Relaxed structures from a DFT study of these cases:
- hexanethiol adsorbed on amorphous Si3N4 with 4.3 NH2 and 4.3 NH per nm²
- the reaction NH2* + HexSH → C6H13S* + NH3 (HexSH = hexanethiol) on amorphous Si3N4 with 4.3 NH2 and 4.3 NH per nm²
- the reaction HexSH → C6H13S* + H* (by S-H scission, opening one of the surface's Si-N bonds; HexSH = hexanethiol) on amorphous Si3N4 with 4.3 NH2 and 4.3 NH per nm²

They can include metastable forms and reference structures, such as a clean host or a free molecule. Learned potentials proposed many of the starting structures, and made any amorphous part.

A slab (C6H42N46SSi31), relaxed in r2SCAN+rVV10 with the first 39 atoms held:
126
Lattice="10.7284 0 0 0.5929 10.8538 0 0 0 32.5" pbc="T T F"
H 2.188 4.547 6
H 5.754 2.33 6.18
H 10.494 4.26 6.169
H 3.997 7.335 6.398
H 6.981 8.052 6.418
H 3.483 2.948 6.589
H 6.258 10.457 6.727
H 5.228 4.858 6.786
Si 1.007 4.578 6.898
H 1.956 8.568 7.009
H 10.335 1.802 7.178
N 3.734 6.919 7.282
Si 5.192 1.868 7.478
N 3.711 2.662 7.536
N 8.811 6.255 7.483
H 2.967 10.382 7.474
N 5.474 0.144 7.553
H 8.732 0.884 7.606
H 11.187 8.916 7.608
N 0.959 6.191 7.706
Si 7.428 7.49 7.714
N 8.138 0.096 7.828
Si 4.791 5.75 7.882
Si 2.231 7.385 7.867
N 10.335 8.554 8.019
N 1.193 3.546 8.276
Si 10.277 6.88 8.401
N 3.258 10.443 8.433
Si 10.619 2.415 8.501
N 6.178 6.616 8.522
Si 6.696 0.455 8.708
N 6.376 2.136 8.84
Si 2.89 3.427 8.774
Si 9.291 9.658 8.783
Si 8.696 4.95 8.914
N 7.897 8.588 8.904
N 9.094 3.269 8.985
N 3.942 4.813 9.137
N 2.371 7.853 9.543
Si 2.265 0.794 9.618
N 0.544 1.146 9.563
Si 3.488 9.26 9.629
Si 7.496 3.029 9.84
N 9.8 5.952 9.784
N 7.273 4.74 9.891
N 3.083 2.259 9.994
N 4.981 8.624 10.002
Si 6.64 8.918 10.042
Si 6.428 6.2 10.22
N 7.098 10.534 10.343
N 9.642 10.543 10.308
Si 3.925 5.091 10.824
N 3.43 10.556 10.811
Si 10.521 0.285 10.892
Si 1.966 7.062 11.089
N 7.03 7.596 11.111
N 5.014 6.28 11.25
N 2.303 5.344 11.284
Si 10.032 5.742 11.448
N 7.783 2.46 11.463
Si 8.423 10.357 11.504
Si 3.651 2.446 11.621
N 4.637 3.786 11.596
Si 4.71 7.941 11.618
N 0.968 9.697 11.587
N 11.102 7.065 11.7
N 10.521 4.114 11.846
N 3.034 7.983 12.14
N 4.734 1.267 12.251
N 10.472 1.356 12.278
Si 9.425 2.775 12.292
N 8.968 8.881 12.344
Si 4.372 10.704 12.274
Si 1.455 4.267 12.398
Si 10.638 8.574 12.362
Si 6.443 1.778 12.548
H 5.101 4.006 12.474
N 8.711 6.026 12.501
Si 7.933 7.528 12.55
N 2.219 2.697 12.571
N 5.248 9.273 12.603
Si 2.14 9.363 12.811
N 7.378 0.392 12.903
Si 1.263 1.408 13.231
H 8.652 5.385 13.284
N 2.926 10.827 13.319
H 5.779 9.113 13.454
H 7.835 10.668 13.722
N 6.185 2.887 13.826
N 0.854 8.757 13.833
N 9 3.185 13.929
N 1.461 5.066 13.935
H 2.18 5.767 14.052
N 7.126 7.715 14.071
H 6.945 3.435 14.2
H 9.837 3.474 14.427
H 0.989 7.95 14.429
H 8.619 2.402 14.451
H 5.413 2.745 14.458
H 6.621 6.925 14.451
H 1.436 4.456 14.741
H 4.574 6.146 14.661
N 0.808 1.884 14.829
H 7.706 8.123 14.796
H 10.243 9.954 14.965
H 10.764 1.366 15.24
H 3.216 8.2 15.35
H 1.585 1.827 15.478
C 4.587 5.804 15.702
H 3.799 5.054 15.798
H 5.541 5.301 15.883
H 1.874 10.137 15.903
S 9.74 10.204 16.202
H 2.253 7.071 16.293
C 3.105 7.76 16.349
H 5.227 7.644 16.632
H 11.001 8.208 16.583
C 4.367 6.965 16.666
C 1.693 9.82 16.933
C 11.032 9.203 17.028
C 2.822 8.874 17.355
H 3.736 9.465 17.479
H 1.712 10.724 17.551
H 4.317 6.586 17.692
H 10.714 9.103 18.067
H 2.607 8.438 18.338

A slab (C6H42N46SSi31), relaxed in r2SCAN+rVV10 with the first 39 atoms held:
126
Lattice="10.7284 0 0 0.5929 10.8538 0 0 0 32.5" pbc="T T F"
H 2.188 4.547 6
H 5.754 2.33 6.18
H 10.494 4.26 6.169
H 3.997 7.335 6.398
H 6.981 8.052 6.418
H 3.483 2.948 6.589
H 6.258 10.457 6.727
H 5.228 4.858 6.786
Si 1.007 4.578 6.898
H 1.956 8.568 7.009
H 10.335 1.802 7.178
N 3.734 6.919 7.282
Si 5.192 1.868 7.478
N 3.711 2.662 7.536
N 8.811 6.255 7.483
H 2.967 10.382 7.474
N 5.474 0.144 7.553
H 8.732 0.884 7.606
H 11.187 8.916 7.608
N 0.959 6.191 7.706
Si 7.428 7.49 7.714
N 8.138 0.096 7.828
Si 4.791 5.75 7.882
Si 2.231 7.385 7.867
N 10.335 8.554 8.019
N 1.193 3.546 8.276
Si 10.277 6.88 8.401
N 3.258 10.443 8.433
Si 10.619 2.415 8.501
N 6.178 6.616 8.522
Si 6.696 0.455 8.708
N 6.376 2.136 8.84
Si 2.89 3.427 8.774
Si 9.291 9.658 8.783
Si 8.696 4.95 8.914
N 7.897 8.588 8.904
N 9.094 3.269 8.985
N 3.942 4.813 9.137
N 2.371 7.853 9.543
Si 2.264 0.795 9.616
N 0.543 1.14 9.561
Si 3.487 9.26 9.63
Si 7.495 3.029 9.838
N 9.799 5.964 9.787
N 7.276 4.742 9.895
N 3.078 2.262 9.999
N 4.979 8.625 10.002
Si 6.637 8.919 10.039
Si 6.422 6.201 10.218
N 7.102 10.532 10.343
N 9.646 10.531 10.309
Si 3.919 5.095 10.821
N 3.429 10.559 10.809
Si 10.526 0.27 10.893
Si 1.966 7.068 11.1
N 7.022 7.596 11.11
N 5.009 6.281 11.243
N 2.292 5.343 11.266
Si 10.032 5.747 11.449
N 7.787 2.454 11.456
Si 8.428 10.344 11.504
Si 3.655 2.446 11.624
N 4.629 3.792 11.599
Si 4.709 7.94 11.623
N 0.969 9.682 11.601
N 10.519 4.11 11.815
N 0.385 7.051 11.761
N 3.035 7.992 12.141
N 4.74 1.267 12.248
N 10.478 1.355 12.267
Si 9.427 2.77 12.271
N 8.969 8.867 12.346
Si 4.378 10.704 12.267
Si 1.453 4.25 12.368
Si 10.64 8.578 12.41
Si 6.45 1.774 12.545
H 5.104 4.021 12.466
N 8.732 6.036 12.521
Si 7.922 7.523 12.548
N 2.221 2.695 12.581
N 5.247 9.274 12.606
Si 2.145 9.367 12.831
N 7.382 0.385 12.898
Si 1.262 1.398 13.226
H 8.565 5.326 13.226
N 2.937 10.834 13.314
H 5.831 9.138 13.426
H 7.85 10.663 13.719
N 6.201 2.873 13.825
N 9.004 3.21 13.899
N 1.565 4.967 13.943
N 0.856 8.818 13.869
H 1.141 5.88 14.047
N 7.075 7.712 14.043
H 6.899 3.523 14.149
H 6.361 7.029 14.293
H 8.529 2.477 14.414
H 5.381 2.817 14.406
H 9.85 3.424 14.418
H 3.626 5.206 14.385
H 0.956 8.147 14.616
H 1.296 4.357 14.707
N 0.775 1.831 14.832
H 7.694 7.836 14.835
H 10.711 1.293 15.163
H 3.756 1.43 15.321
S 4.567 5.622 15.278
H 3.145 7.56 15.4
H 1.525 1.719 15.504
H 3.949 9.671 15.701
H 6.19 10.702 15.816
C 3.415 6.775 16.111
C 4.201 1.414 16.32
H 2.517 6.204 16.349
H 4.914 2.237 16.394
H 5.797 8.127 16.393
C 4.856 0.067 16.596
C 4.441 9.78 16.675
H 3.408 1.612 17.049
C 5.06 8.462 17.13
C 4.03 7.36 17.375
H 3.651 10.06 17.385
H 5.413 0.117 17.539
H 4.476 6.547 17.956
H 3.219 7.77 17.987
H 5.611 8.639 18.06

A slab (C6H42N46SSi31), relaxed in r2SCAN+rVV10 with the first 39 atoms held:
126
Lattice="10.7284 0 0 0.5929 10.8538 0 0 0 32.5" pbc="T T F"
H 2.188 4.547 6
H 5.754 2.33 6.18
H 10.494 4.26 6.169
H 3.997 7.335 6.398
H 6.981 8.052 6.418
H 3.483 2.948 6.589
H 6.258 10.457 6.727
H 5.228 4.858 6.786
Si 1.007 4.578 6.898
H 1.956 8.568 7.009
H 10.335 1.802 7.178
N 3.734 6.919 7.282
Si 5.192 1.868 7.478
N 3.711 2.662 7.536
N 8.811 6.255 7.483
H 2.967 10.382 7.474
N 5.474 0.144 7.553
H 8.732 0.884 7.606
H 11.187 8.916 7.608
N 0.959 6.191 7.706
Si 7.428 7.49 7.714
N 8.138 0.096 7.828
Si 4.791 5.75 7.882
Si 2.231 7.385 7.867
N 10.335 8.554 8.019
N 1.193 3.546 8.276
Si 10.277 6.88 8.401
N 3.258 10.443 8.433
Si 10.619 2.415 8.501
N 6.178 6.616 8.522
Si 6.696 0.455 8.708
N 6.376 2.136 8.84
Si 2.89 3.427 8.774
Si 9.291 9.658 8.783
Si 8.696 4.95 8.914
N 7.897 8.588 8.904
N 9.094 3.269 8.985
N 3.942 4.813 9.137
N 2.371 7.853 9.543
Si 2.261 0.793 9.617
N 0.539 1.14 9.562
Si 3.488 9.26 9.628
Si 7.495 3.031 9.838
N 9.802 5.951 9.785
N 7.272 4.742 9.887
N 3.078 2.258 9.994
N 4.981 8.624 9.999
Si 6.64 8.92 10.04
Si 6.429 6.202 10.219
N 7.1 10.534 10.343
N 9.642 10.524 10.314
Si 3.925 5.093 10.824
N 3.425 10.555 10.809
Si 10.518 0.28 10.895
Si 1.964 7.065 11.091
N 7.034 7.598 11.109
N 5.016 6.281 11.249
N 2.302 5.347 11.284
N 7.782 2.468 11.46
Si 10.033 5.745 11.45
Si 8.421 10.344 11.511
Si 3.647 2.447 11.621
N 4.632 3.787 11.598
Si 4.71 7.942 11.617
N 0.963 9.701 11.615
N 11.101 7.068 11.709
N 10.524 4.119 11.855
N 3.035 7.984 12.14
N 4.732 1.269 12.246
N 10.469 1.359 12.271
Si 9.423 2.776 12.289
Si 4.372 10.705 12.269
Si 1.459 4.269 12.401
Si 10.64 8.572 12.387
N 8.967 8.876 12.374
Si 6.442 1.78 12.543
H 5.097 4.002 12.477
N 8.71 6.023 12.5
N 2.215 2.695 12.572
Si 7.927 7.521 12.553
N 5.249 9.275 12.597
Si 2.146 9.359 12.825
N 7.366 0.39 12.891
Si 1.259 1.403 13.225
H 8.637 5.374 13.275
N 2.927 10.829 13.317
H 5.785 9.124 13.445
N 6.185 2.892 13.821
H 7.911 10.724 13.755
N 8.999 3.172 13.93
N 1.49 5.065 13.941
N 0.875 8.734 13.86
H 2.229 5.748 14.051
N 7.088 7.678 14.061
H 6.97 3.403 14.201
H 9.826 3.493 14.423
H 6.546 6.892 14.394
H 1.026 7.89 14.401
H 8.65 2.372 14.452
H 5.451 2.701 14.485
H 1.463 4.454 14.747
N 0.781 1.848 14.827
H 7.658 8.04 14.817
H 10.682 1.365 15.163
H 10.505 9.792 15.188
H 1.522 1.728 15.508
H 3.459 8.461 15.491
H 4.541 10.716 15.496
H 5.741 9.452 15.792
S 9.481 10.311 15.936
C 4.855 9.942 16.202
H 2.126 10.363 16.284
C 3.72 8.953 16.437
H 0.953 8.219 16.457
C 2.482 9.628 17.015
H 4.053 8.158 17.115
H 5.147 10.428 17.137
H 10.508 0.479 17.397
C 1.353 8.666 17.371
C 10.342 10.559 17.527
H 2.772 10.19 17.914
H 1.756 7.838 17.965
H 8.98 0.12 18.179
C 10.943 9.311 18.159
H 10.15 8.577 18.326
H 0.591 9.604 19.148

A slab (C6H42N46SSi31), relaxed in r2SCAN+rVV10 with the first 39 atoms held:
126
Lattice="10.7284 0 0 0.5929 10.8538 0 0 0 32.5" pbc="T T F"
H 2.188 4.547 6
H 5.754 2.33 6.18
H 10.494 4.26 6.169
H 3.997 7.335 6.398
H 6.981 8.052 6.418
H 3.483 2.948 6.589
H 6.258 10.457 6.727
H 5.228 4.858 6.786
Si 1.007 4.578 6.898
H 1.956 8.568 7.009
H 10.335 1.802 7.178
N 3.734 6.919 7.282
Si 5.192 1.868 7.478
N 3.711 2.662 7.536
N 8.811 6.255 7.483
H 2.967 10.382 7.474
N 5.474 0.144 7.553
H 8.732 0.884 7.606
H 11.187 8.916 7.608
N 0.959 6.191 7.706
Si 7.428 7.49 7.714
N 8.138 0.096 7.828
Si 4.791 5.75 7.882
Si 2.231 7.385 7.867
N 10.335 8.554 8.019
N 1.193 3.546 8.276
Si 10.277 6.88 8.401
N 3.258 10.443 8.433
Si 10.619 2.415 8.501
N 6.178 6.616 8.522
Si 6.696 0.455 8.708
N 6.376 2.136 8.84
Si 2.89 3.427 8.774
Si 9.291 9.658 8.783
Si 8.696 4.95 8.914
N 7.897 8.588 8.904
N 9.094 3.269 8.985
N 3.942 4.813 9.137
N 2.371 7.853 9.543
Si 2.263 0.795 9.615
N 0.541 1.138 9.558
Si 3.484 9.261 9.629
Si 7.497 3.029 9.836
N 9.799 5.964 9.788
N 7.275 4.741 9.895
N 3.076 2.263 9.999
N 4.979 8.626 9.996
Si 6.637 8.919 10.038
Si 6.422 6.2 10.218
N 7.103 10.531 10.342
N 9.647 10.525 10.309
Si 3.918 5.096 10.823
N 3.427 10.56 10.806
Si 10.528 0.267 10.893
Si 1.965 7.07 11.102
N 7.023 7.595 11.108
N 5.009 6.283 11.247
N 2.294 5.346 11.272
N 7.791 2.453 11.452
Si 10.035 5.748 11.451
Si 8.431 10.333 11.503
Si 3.656 2.449 11.623
N 4.636 3.792 11.596
Si 4.707 7.946 11.614
N 0.968 9.68 11.601
N 10.524 4.114 11.822
N 0.386 7.05 11.765
N 3.036 7.997 12.139
N 4.743 1.267 12.238
N 10.484 1.357 12.263
Si 9.434 2.772 12.269
Si 4.377 10.706 12.261
Si 1.46 4.261 12.388
Si 10.641 8.576 12.42
N 8.968 8.857 12.35
Si 6.457 1.762 12.53
H 5.098 4.018 12.47
N 8.732 6.035 12.525
N 2.228 2.703 12.589
Si 7.915 7.517 12.551
N 5.256 9.28 12.59
Si 2.143 9.374 12.837
N 7.389 0.378 12.893
Si 1.268 1.402 13.226
H 8.556 5.318 13.22
N 2.943 10.839 13.313
H 5.802 9.149 13.436
H 7.845 10.654 13.71
N 6.204 2.848 13.821
N 9.005 3.201 13.902
N 0.856 8.827 13.871
N 1.563 4.965 13.969
N 7.058 7.701 14.041
H 1.054 5.828 14.111
H 6.915 3.468 14.175
H 6.245 7.141 14.273
H 8.561 2.444 14.411
H 5.399 2.737 14.413
H 9.851 3.432 14.413
H 3.247 6.705 14.43
H 0.985 8.189 14.643
H 1.357 4.312 14.716
N 0.77 1.826 14.831
H 7.643 7.785 14.862
H 4.755 4.719 15.056
H 10.709 1.278 15.152
H 1.515 1.702 15.507
S 3.658 7.349 15.543
H 3.737 2.529 15.59
H 2.967 0.043 16
C 4.91 4.946 16.116
H 5.848 5.508 16.179
H 2.814 5.336 16.53
H 5.995 3.176 16.649
C 3.776 5.849 16.57
C 3.924 2.63 16.67
H 5.185 0.903 16.799
C 5.04 3.646 16.909
C 3.159 0.227 17.061
H 2.982 2.994 17.099
C 4.256 1.262 17.258
H 2.223 0.552 17.525
H 4.022 10.123 17.509
H 3.93 6.197 17.594
H 5.101 3.87 17.981
H 4.472 1.38 18.326

A slab (C6H42N46SSi31), relaxed in r2SCAN+rVV10 with the first 39 atoms held:
126
Lattice="10.7284 0 0 0.5929 10.8538 0 0 0 32.5" pbc="T T F"
H 2.188 4.547 6
H 5.754 2.33 6.18
H 10.494 4.26 6.169
H 3.997 7.335 6.398
H 6.981 8.052 6.418
H 3.483 2.948 6.589
H 6.258 10.457 6.727
H 5.228 4.858 6.786
Si 1.007 4.578 6.898
H 1.956 8.568 7.009
H 10.335 1.802 7.178
N 3.734 6.919 7.282
Si 5.192 1.868 7.478
N 3.711 2.662 7.536
N 8.811 6.255 7.483
H 2.967 10.382 7.474
N 5.474 0.144 7.553
H 8.732 0.884 7.606
H 11.187 8.916 7.608
N 0.959 6.191 7.706
Si 7.428 7.49 7.714
N 8.138 0.096 7.828
Si 4.791 5.75 7.882
Si 2.231 7.385 7.867
N 10.335 8.554 8.019
N 1.193 3.546 8.276
Si 10.277 6.88 8.401
N 3.258 10.443 8.433
Si 10.619 2.415 8.501
N 6.178 6.616 8.522
Si 6.696 0.455 8.708
N 6.376 2.136 8.84
Si 2.89 3.427 8.774
Si 9.291 9.658 8.783
Si 8.696 4.95 8.914
N 7.897 8.588 8.904
N 9.094 3.269 8.985
N 3.942 4.813 9.137
N 2.371 7.853 9.543
Si 2.258 0.794 9.616
N 0.536 1.132 9.557
Si 3.486 9.26 9.628
Si 7.498 3.028 9.834
N 9.802 5.962 9.786
N 7.274 4.74 9.892
N 3.066 2.263 10.004
N 4.979 8.625 9.995
Si 6.638 8.918 10.037
Si 6.422 6.198 10.215
N 7.1 10.531 10.345
N 9.643 10.512 10.317
Si 3.915 5.098 10.824
N 3.426 10.559 10.808
Si 10.523 0.262 10.893
Si 1.964 7.071 11.101
N 7.032 7.591 11.1
N 5.011 6.283 11.246
N 2.29 5.349 11.266
N 7.796 2.45 11.445
Si 10.045 5.742 11.447
Si 8.422 10.338 11.513
Si 3.649 2.449 11.627
N 4.621 3.794 11.6
Si 4.704 7.944 11.613
N 0.965 9.681 11.616
N 10.537 4.11 11.816
N 11.111 7.058 11.759
N 3.037 7.995 12.142
N 4.739 1.273 12.252
N 10.477 1.352 12.258
Si 9.438 2.775 12.263
Si 4.376 10.709 12.263
Si 1.466 4.266 12.398
Si 10.637 8.576 12.427
N 8.958 8.862 12.379
Si 6.455 1.786 12.536
H 5.094 4.005 12.475
N 8.736 6.023 12.512
Si 7.921 7.503 12.538
N 2.223 2.695 12.606
N 5.259 9.279 12.587
Si 2.146 9.367 12.842
N 7.376 0.39 12.901
Si 1.252 1.395 13.229
H 8.588 5.317 13.226
N 2.941 10.835 13.32
H 5.827 9.137 13.415
H 7.846 10.677 13.728
N 6.237 2.941 13.771
N 9.015 3.229 13.889
N 1.607 4.995 13.946
N 0.862 8.811 13.881
H 7.012 3.525 14.05
N 7.022 7.625 14.023
H 1.34 5.962 14.05
H 6.331 6.902 14.196
H 8.575 2.48 14.412
H 9.875 3.443 14.386
H 5.547 2.82 14.5
H 0.972 8.143 14.63
N 0.697 1.825 14.802
H 3.388 2.717 14.815
H 1.403 4.457 14.776
H 7.611 7.692 14.844
H 4.97 0.309 14.992
H 10.692 1.228 15.162
H 4.436 8.838 15.179
H 3.456 6.49 15.294
H 1.395 1.979 15.519
C 4.995 0.353 16.087
S 3.683 2.858 16.128
H 2.853 0.609 16.203
C 4.494 8.9 16.272
H 6.595 9.325 16.329
H 5.888 0.923 16.36
C 3.436 6.617 16.38
C 3.758 1.092 16.572
H 5.539 7.043 16.577
H 2.472 7.066 16.642
H 3.548 9.348 16.596
C 5.664 9.795 16.664
H 3.469 5.623 16.826
C 4.58 7.498 16.855
H 3.718 1.09 17.664
H 5.728 9.856 17.758
H 4.583 7.558 17.949

A slab (C6H42N46SSi31), relaxed in r2SCAN+rVV10 with the first 39 atoms held:
126
Lattice="10.7284 0 0 0.5929 10.8538 0 0 0 32.5" pbc="T T F"
H 2.188 4.547 6
H 5.754 2.33 6.18
H 10.494 4.26 6.169
H 3.997 7.335 6.398
H 6.981 8.052 6.418
H 3.483 2.948 6.589
H 6.258 10.457 6.727
H 5.228 4.858 6.786
Si 1.007 4.578 6.898
H 1.956 8.568 7.009
H 10.335 1.802 7.178
N 3.734 6.919 7.282
Si 5.192 1.868 7.478
N 3.711 2.662 7.536
N 8.811 6.255 7.483
H 2.967 10.382 7.474
N 5.474 0.144 7.553
H 8.732 0.884 7.606
H 11.187 8.916 7.608
N 0.959 6.191 7.706
Si 7.428 7.49 7.714
N 8.138 0.096 7.828
Si 4.791 5.75 7.882
Si 2.231 7.385 7.867
N 10.335 8.554 8.019
N 1.193 3.546 8.276
Si 10.277 6.88 8.401
N 3.258 10.443 8.433
Si 10.619 2.415 8.501
N 6.178 6.616 8.522
Si 6.696 0.455 8.708
N 6.376 2.136 8.84
Si 2.89 3.427 8.774
Si 9.291 9.658 8.783
Si 8.696 4.95 8.914
N 7.897 8.588 8.904
N 9.094 3.269 8.985
N 3.942 4.813 9.137
N 2.371 7.853 9.543
Si 2.256 0.796 9.611
N 0.535 1.135 9.561
Si 3.486 9.258 9.628
Si 7.497 3.03 9.836
N 9.805 5.959 9.787
N 7.272 4.739 9.886
N 3.072 2.26 9.997
N 4.981 8.633 10.011
Si 6.643 8.912 10.043
Si 6.428 6.199 10.217
N 7.099 10.53 10.345
N 9.641 10.518 10.32
Si 3.917 5.101 10.823
N 3.414 10.558 10.804
Si 10.521 0.266 10.898
Si 1.958 7.07 11.104
N 7.049 7.584 11.093
N 5.014 6.284 11.245
N 2.289 5.35 11.267
N 7.79 2.464 11.457
Si 10.031 5.742 11.45
Si 8.417 10.34 11.516
Si 3.65 2.453 11.621
N 4.627 3.796 11.598
Si 4.707 7.939 11.623
N 0.96 9.681 11.615
N 10.529 4.114 11.838
N 11.101 7.058 11.767
N 3.035 7.991 12.145
N 4.739 1.27 12.233
Si 4.384 10.705 12.236
N 10.481 1.354 12.272
Si 9.433 2.776 12.279
Si 1.468 4.267 12.398
Si 10.626 8.58 12.43
N 8.946 8.868 12.387
Si 6.448 1.785 12.536
H 5.073 4.017 12.484
N 8.702 6.004 12.497
N 2.222 2.697 12.583
Si 7.914 7.502 12.555
N 5.275 9.282 12.581
Si 2.144 9.361 12.834
N 7.381 0.4 12.901
Si 1.268 1.402 13.222
H 8.626 5.343 13.262
N 2.951 10.829 13.312
H 5.625 9.126 13.518
H 7.823 10.688 13.724
N 6.18 2.895 13.81
N 9.01 3.184 13.919
N 0.858 8.82 13.881
N 1.611 4.987 13.956
N 7.051 7.571 14.043
H 1.284 5.938 14.059
H 6.933 3.452 14.184
H 8.577 2.415 14.42
H 9.859 3.412 14.429
H 6.668 6.73 14.445
H 5.437 2.711 14.467
H 0.959 8.15 14.629
N 0.806 1.827 14.837
H 1.352 4.419 14.751
H 7.341 8.215 14.763
H 3.71 0.097 14.995
H 4.998 5.667 15.034
H 4.092 8.161 14.976
H 10.789 1.254 15.214
H 1.585 1.792 15.485
H 2.816 7.245 15.737
S 5.327 10.798 15.874
C 3.689 7.872 15.952
C 4.873 5.622 16.124
H 2.516 9.674 16.107
H 3.933 5.079 16.27
H 6.068 3.821 16.44
H 6.988 5.325 16.532
C 4.723 7.031 16.691
H 5.695 7.54 16.667
C 3.224 9.106 16.721
C 6.025 4.861 16.767
C 4.321 10.045 17.206
H 2.673 8.779 17.612
H 4.45 6.953 17.752
H 5.036 9.523 17.845
H 3.885 10.851 17.797
H 5.924 4.857 17.856

A slab (H28N46Si31), relaxed in r2SCAN+rVV10 with the first 39 atoms held:
105
Lattice="10.7284 0 0 0.5929 10.8538 0 0 0 32.5" pbc="T T F"
H 2.188 4.547 6
H 5.754 2.33 6.18
H 10.494 4.26 6.169
H 3.997 7.335 6.398
H 6.981 8.052 6.418
H 3.483 2.948 6.589
H 6.258 10.457 6.727
H 5.228 4.858 6.786
Si 1.007 4.578 6.898
H 1.956 8.568 7.009
H 10.335 1.802 7.178
N 3.734 6.919 7.282
Si 5.192 1.868 7.478
N 3.711 2.662 7.536
N 8.811 6.255 7.483
H 2.967 10.382 7.474
N 5.474 0.144 7.553
H 8.732 0.884 7.606
H 11.187 8.916 7.608
N 0.959 6.191 7.706
Si 7.428 7.49 7.714
N 8.138 0.096 7.828
Si 4.791 5.75 7.882
Si 2.231 7.385 7.867
N 10.335 8.554 8.019
N 1.193 3.546 8.276
Si 10.277 6.88 8.401
N 3.258 10.443 8.433
Si 10.619 2.415 8.501
N 6.178 6.616 8.522
Si 6.696 0.455 8.708
N 6.376 2.136 8.84
Si 2.89 3.427 8.774
Si 9.291 9.658 8.783
Si 8.696 4.95 8.914
N 7.897 8.588 8.904
N 9.094 3.269 8.985
N 3.942 4.813 9.137
N 2.371 7.853 9.543
Si 2.261 0.795 9.616
N 0.539 1.137 9.561
Si 3.485 9.261 9.629
Si 7.496 3.029 9.838
N 9.803 5.96 9.787
N 7.274 4.741 9.892
N 3.076 2.261 9.997
N 4.979 8.626 9.999
Si 6.638 8.917 10.039
Si 6.423 6.199 10.215
N 7.101 10.53 10.344
N 9.643 10.52 10.316
Si 3.916 5.099 10.822
N 3.426 10.559 10.807
Si 10.523 0.268 10.897
Si 1.962 7.07 11.101
N 7.036 7.589 11.098
N 5.012 6.284 11.248
N 2.291 5.347 11.266
Si 10.04 5.742 11.45
N 7.787 2.46 11.458
Si 8.423 10.338 11.51
Si 3.652 2.448 11.621
N 4.631 3.793 11.596
Si 4.7 7.945 11.614
N 0.963 9.683 11.611
N 10.53 4.113 11.829
N 11.109 7.056 11.759
N 3.033 7.995 12.141
N 4.74 1.269 12.239
N 10.479 1.355 12.269
Si 9.434 2.775 12.274
Si 4.378 10.706 12.262
Si 1.468 4.263 12.396
Si 10.635 8.577 12.423
N 8.957 8.863 12.374
Si 6.448 1.775 12.541
H 5.079 4.028 12.475
N 8.73 6.024 12.514
Si 7.919 7.507 12.541
N 2.223 2.695 12.582
N 5.262 9.277 12.586
Si 2.144 9.368 12.838
N 7.383 0.39 12.898
Si 1.268 1.398 13.224
H 8.581 5.32 13.229
N 2.944 10.832 13.315
H 5.769 9.122 13.451
H 7.845 10.671 13.72
N 6.193 2.854 13.842
N 9.004 3.201 13.907
N 0.858 8.815 13.876
N 1.608 4.977 13.956
N 7.031 7.634 14.033
H 1.271 5.922 14.072
H 6.904 3.477 14.19
H 6.368 6.895 14.233
H 8.559 2.444 14.415
H 5.356 2.8 14.397
H 9.85 3.432 14.42
H 0.966 8.146 14.624
H 1.361 4.396 14.746
N 0.782 1.822 14.833
H 7.622 7.759 14.845
H 10.728 1.272 15.166
H 1.537 1.708 15.499

A slab (H28N46Si31), relaxed in r2SCAN+rVV10 with the first 39 atoms held:
105
Lattice="10.7284 0 0 0.5929 10.8538 0 0 0 32.5" pbc="T T F"
H 2.188 4.547 6
H 5.754 2.33 6.18
H 10.494 4.261 6.169
H 3.997 7.335 6.398
H 6.981 8.052 6.418
H 3.483 2.948 6.589
H 6.258 10.457 6.727
H 5.228 4.859 6.786
Si 1.007 4.577 6.898
H 1.956 8.568 7.009
H 10.335 1.802 7.179
N 3.734 6.919 7.282
Si 5.192 1.868 7.478
N 3.711 2.662 7.536
N 8.811 6.255 7.483
H 2.967 10.382 7.474
N 5.474 0.144 7.553
H 8.732 0.884 7.606
H 11.187 8.916 7.608
N 0.959 6.191 7.706
Si 7.428 7.49 7.714
N 8.138 0.096 7.828
Si 4.791 5.75 7.882
Si 2.231 7.385 7.867
N 10.335 8.554 8.019
N 1.193 3.546 8.275
Si 10.277 6.88 8.401
N 3.258 10.443 8.433
Si 10.619 2.415 8.501
N 6.178 6.616 8.522
Si 6.697 0.455 8.707
N 6.376 2.136 8.839
Si 2.889 3.427 8.774
Si 9.291 9.658 8.783
Si 8.696 4.95 8.914
N 7.897 8.588 8.904
N 9.094 3.269 8.985
N 3.942 4.813 9.137
N 2.371 7.853 9.543
Si 2.263 0.796 9.616
N 0.541 1.135 9.556
Si 3.484 9.262 9.631
Si 7.498 3.028 9.839
N 9.795 5.969 9.783
N 7.276 4.741 9.896
N 3.08 2.261 9.997
N 4.979 8.627 9.999
Si 6.638 8.919 10.038
Si 6.423 6.199 10.215
N 7.104 10.532 10.344
N 9.649 10.52 10.316
Si 3.922 5.09 10.826
N 3.425 10.561 10.811
Si 10.533 0.266 10.899
Si 1.964 7.063 11.103
N 7.03 7.591 11.1
N 5.011 6.282 11.247
N 2.298 5.338 11.284
Si 10.028 5.747 11.438
N 7.794 2.456 11.458
Si 8.428 10.338 11.508
Si 3.652 2.448 11.625
N 4.638 3.788 11.601
Si 4.704 7.944 11.613
N 0.965 9.676 11.613
N 10.508 4.114 11.788
N 11.107 7.047 11.757
N 3.036 7.986 12.143
N 4.739 1.27 12.251
N 10.499 1.358 12.263
Si 9.446 2.758 12.271
Si 4.374 10.706 12.269
Si 1.427 4.236 12.366
Si 10.637 8.571 12.423
N 8.96 8.86 12.372
Si 6.457 1.772 12.544
H 5.111 4.004 12.475
N 8.73 6.029 12.517
Si 7.916 7.514 12.542
N 2.216 2.7 12.577
N 5.26 9.277 12.586
Si 2.142 9.356 12.842
N 7.389 0.386 12.897
H 8.515 5.306 13.191
Si 1.277 1.386 13.265
N 2.941 10.816 13.327
H 5.766 9.12 13.451
H 7.887 10.68 13.731
N 6.23 2.896 13.82
N 9.089 3.186 13.922
N 0.862 8.79 13.873
N 1.302 4.844 13.997
N 7.036 7.638 14.037
H 0.973 5.801 14.056
H 7.064 3.321 14.207
H 9.852 3.744 14.297
H 6.418 6.87 14.269
H 8.971 2.382 14.529
H 5.522 2.688 14.507
H 2.161 4.77 14.53
H 0.965 8.126 14.624
H 7.624 7.829 14.838
N 0.853 1.645 14.908
H 0.719 2.597 15.217
H 1.45 1.149 15.554
